Relaxed structures from a DFT study of the bcc Mo(110) / P63/mmc Al3Ir(11-20) junction

They can include metastable forms and reference structures, such as a clean host or a free molecule. Learned potentials proposed many of the starting structures, and made any amorphous part.

The stack (30 Al, 10 Ir and 45 Mo atoms), relaxed in r2SCAN under constraints:
85
Lattice="7.5584 0 0 0 7.9658 0 0 0 33" pbc="T T F"
Mo 3.779 0 6.5
Mo 6.299 0.885 6.5
Mo 1.26 1.77 6.5
Mo 3.779 2.655 6.5
Mo 6.299 3.54 6.5
Mo 1.26 4.425 6.5
Mo 3.779 5.311 6.5
Mo 6.299 6.196 6.5
Mo 1.26 7.081 6.5
Mo 0 0 8.776
Mo 2.519 0.885 8.776
Mo 5.039 1.77 8.776
Mo 0 2.655 8.776
Mo 2.519 3.54 8.776
Mo 5.039 4.425 8.776
Mo 0 5.311 8.776
Mo 2.519 6.196 8.776
Mo 5.039 7.081 8.776
Mo 1.262 1.772 11.039
Mo 3.777 2.652 11.047
Mo 3.781 5.313 11.047
Mo 6.297 6.193 11.039
Mo 3.779 0 11.055
Mo 6.298 0.882 11.057
Mo 6.299 3.54 11.063
Mo 1.259 4.425 11.063
Mo 1.26 7.083 11.057
Mo 0 0 13.297
Mo 2.524 0.888 13.332
Mo 5.047 1.766 13.325
Mo 7.55 2.65 13.327
Mo 2.513 3.553 13.303
Mo 5.045 4.412 13.303
Mo 0.008 5.315 13.327
Mo 2.511 6.199 13.325
Mo 5.034 7.077 13.332
Mo 3.779 -0.001 15.594
Mo 6.323 0.861 15.616
Mo 1.297 1.769 15.551
Mo 3.805 2.661 15.554
Mo 6.328 3.532 15.601
Mo 1.23 4.433 15.601
Mo 3.753 5.303 15.554
Mo 6.261 6.196 15.551
Mo 1.235 7.104 15.616
Al 7.545 2.245 17.743
Al 0.012 5.718 17.743
Al 2.457 0.696 17.822
Al 2.518 3.428 17.789
Al 5.039 4.536 17.79
Al 5.101 7.268 17.821
Ir 5.038 1.938 17.924
Ir 2.519 6.027 17.924
Al 6.323 0.65 19.861
Ir 1.276 2.012 19.948
Al 6.285 3.333 19.935
Al 1.273 4.632 19.935
Ir 6.282 5.953 19.948
Al 1.234 7.314 19.861
Al 3.772 1.98 19.96
Al 3.785 5.985 19.96
Al 2.502 0.622 22.024
Al 0.018 1.985 22.042
Al 2.516 3.338 22.039
Al 5.041 4.626 22.038
Al 7.54 5.979 22.041
Al 5.055 7.342 22.025
Ir 5.092 1.996 22.069
Ir 2.466 5.968 22.069
Al 6.312 0.636 24.14
Ir 1.329 1.991 24.14
Al 3.811 1.991 24.14
Al 6.312 3.346 24.14
Al 1.246 4.619 24.14
Al 3.747 5.974 24.14
Ir 6.228 5.974 24.14
Al 1.246 7.329 24.14
Al 2.532 0.636 26.237
Al 0.032 1.991 26.237
Ir 5.108 1.991 26.237
Al 2.532 3.346 26.237
Al 5.025 4.619 26.237
Ir 2.449 5.974 26.237
Al 7.526 5.974 26.237
Al 5.025 7.329 26.237

The stack (30 Al, 10 Ir and 45 Mo atoms), relaxed in r2SCAN under constraints:
85
Lattice="7.5584 0 0 0 7.9658 0 0 0 33" pbc="T T F"
Mo 3.779 0 6.5
Mo 6.299 0.885 6.5
Mo 1.26 1.77 6.5
Mo 3.779 2.655 6.5
Mo 6.299 3.54 6.5
Mo 1.26 4.425 6.5
Mo 3.779 5.311 6.5
Mo 6.299 6.196 6.5
Mo 1.26 7.081 6.5
Mo 0 0 8.776
Mo 2.519 0.885 8.776
Mo 5.039 1.77 8.776
Mo 0 2.655 8.776
Mo 2.519 3.54 8.776
Mo 5.039 4.425 8.776
Mo 0 5.311 8.776
Mo 2.519 6.196 8.776
Mo 5.039 7.081 8.776
Mo 3.778 2.651 11.049
Mo 1.26 4.429 11.049
Mo 6.298 6.193 11.039
Mo 3.78 0 11.055
Mo 6.296 0.88 11.057
Mo 1.264 1.777 11.052
Mo 6.298 3.54 11.058
Mo 3.777 5.313 11.051
Mo 1.258 7.081 11.058
Mo 7.551 0.002 13.293
Mo 2.52 0.882 13.325
Mo 5.05 1.77 13.333
Mo 0.006 2.653 13.303
Mo 2.532 3.562 13.324
Mo 5.046 4.416 13.292
Mo 7.556 5.311 13.329
Mo 2.502 6.206 13.33
Mo 5.018 7.073 13.332
Mo 1.304 1.768 15.527
Mo 3.781 2.684 15.539
Mo 6.279 6.186 15.517
Mo 6.342 0.865 15.591
Mo 6.294 3.54 15.618
Mo 1.225 4.435 15.594
Mo 3.773 5.311 15.602
Mo 1.237 7.105 15.624
Mo 3.787 7.961 15.627
Al 5.014 1.762 17.658
Al 0.026 2.379 17.715
Al 2.378 0.732 17.827
Al 2.504 3.542 17.78
Al 7.492 5.582 17.751
Al 5.086 6.965 17.797
Ir 2.464 6.116 17.885
Ir 4.915 4.306 18.008
Al 1.241 7.381 19.85
Al 6.311 0.715 19.853
Ir 1.314 2.112 19.907
Al 3.865 2.391 19.855
Al 3.842 5.847 19.903
Al 6.378 3.511 19.952
Al 1.31 4.733 19.975
Ir 6.36 6.107 20.003
Al 2.595 0.724 21.929
Al 0.086 2.061 22.02
Ir 5.152 2.091 22.02
Al 2.582 3.427 22.049
Ir 2.544 6.047 22.048
Al 5.08 7.415 21.981
Al 5.123 4.724 22.068
Al 0.058 6.099 22.054
Al 6.385 0.728 24.123
Ir 1.403 2.083 24.123
Al 3.884 2.083 24.123
Al 6.385 3.438 24.123
Al 1.319 4.711 24.123
Al 3.82 6.066 24.123
Ir 6.302 6.066 24.123
Al 1.319 7.421 24.123
Al 2.606 0.728 26.22
Al 0.105 2.083 26.22
Ir 5.182 2.083 26.22
Al 2.606 3.438 26.22
Al 5.099 4.711 26.22
Al 0.041 6.066 26.22
Ir 2.523 6.066 26.22
Al 5.099 7.421 26.22

One of the parted halves (45 Mo atoms), relaxed in r2SCAN with the first 18 atoms held:
45
Lattice="7.5584 0 0 0 7.9658 0 0 0 33" pbc="T T F"
Mo 3.779 0 6.5
Mo 6.299 0.885 6.5
Mo 1.26 1.77 6.5
Mo 3.779 2.655 6.5
Mo 6.299 3.54 6.5
Mo 1.26 4.425 6.5
Mo 3.779 5.311 6.5
Mo 6.299 6.196 6.5
Mo 1.26 7.081 6.5
Mo 0 0 8.776
Mo 2.519 0.885 8.776
Mo 5.039 1.77 8.776
Mo 0 2.655 8.776
Mo 2.519 3.54 8.776
Mo 5.039 4.425 8.776
Mo 0 5.311 8.776
Mo 2.519 6.196 8.776
Mo 5.039 7.081 8.776
Mo 3.779 0 11.049
Mo 6.299 0.885 11.049
Mo 1.26 1.77 11.049
Mo 3.779 2.655 11.049
Mo 6.299 3.54 11.049
Mo 1.259 4.425 11.049
Mo 3.779 5.31 11.049
Mo 6.298 6.196 11.049
Mo 1.26 7.081 11.049
Mo 0 0 13.326
Mo 2.519 0.885 13.326
Mo 5.039 1.77 13.326
Mo -0.001 2.655 13.326
Mo 2.519 3.54 13.326
Mo 5.039 4.425 13.326
Mo 0 5.31 13.326
Mo 2.52 6.195 13.326
Mo 5.038 7.08 13.326
Mo 6.299 0.886 15.518
Mo 1.259 1.769 15.521
Mo 3.779 2.655 15.517
Mo 6.298 3.54 15.522
Mo 1.259 4.425 15.517
Mo 3.779 5.311 15.521
Mo 6.298 6.195 15.517
Mo 1.26 7.081 15.52
Mo 3.778 7.964 15.519

One of the parted halves (30 Al and 10 Ir atoms), relaxed in r2SCAN with the first 16 atoms held:
40
Lattice="7.5584 0 0 0 7.9658 0 0 0 33" pbc="T T F"
Al 6.312 0.636 24.14
Ir 1.329 1.991 24.14
Al 3.811 1.991 24.14
Al 6.312 3.346 24.14
Al 1.246 4.619 24.14
Al 3.747 5.974 24.14
Ir 6.228 5.974 24.14
Al 1.246 7.329 24.14
Al 2.532 0.636 26.237
Al 0.032 1.991 26.237
Ir 5.108 1.991 26.237
Al 2.532 3.346 26.237
Al 5.025 4.619 26.237
Ir 2.449 5.974 26.237
Al 7.526 5.974 26.237
Al 5.025 7.329 26.237
Al 7.526 1.993 17.693
Al 0.034 5.971 17.697
Al 2.595 0.648 17.765
Al 2.593 3.335 17.771
Al 4.962 4.63 17.769
Al 4.96 7.319 17.766
Ir 5.017 1.991 18.007
Ir 2.542 5.975 18.007
Al 6.307 0.639 19.854
Al 6.308 3.342 19.855
Al 1.252 4.623 19.858
Al 1.251 7.326 19.854
Ir 1.236 1.993 19.966
Al 3.735 1.99 19.986
Al 3.822 5.974 19.987
Ir 6.321 5.973 19.965
Al 2.495 0.628 22.029
Al 0.001 1.991 22.041
Al 2.496 3.353 22.029
Al 5.062 4.61 22.028
Al 7.557 5.974 22.041
Al 5.062 7.336 22.029
Ir 5.082 1.99 22.07
Ir 2.475 5.975 22.07
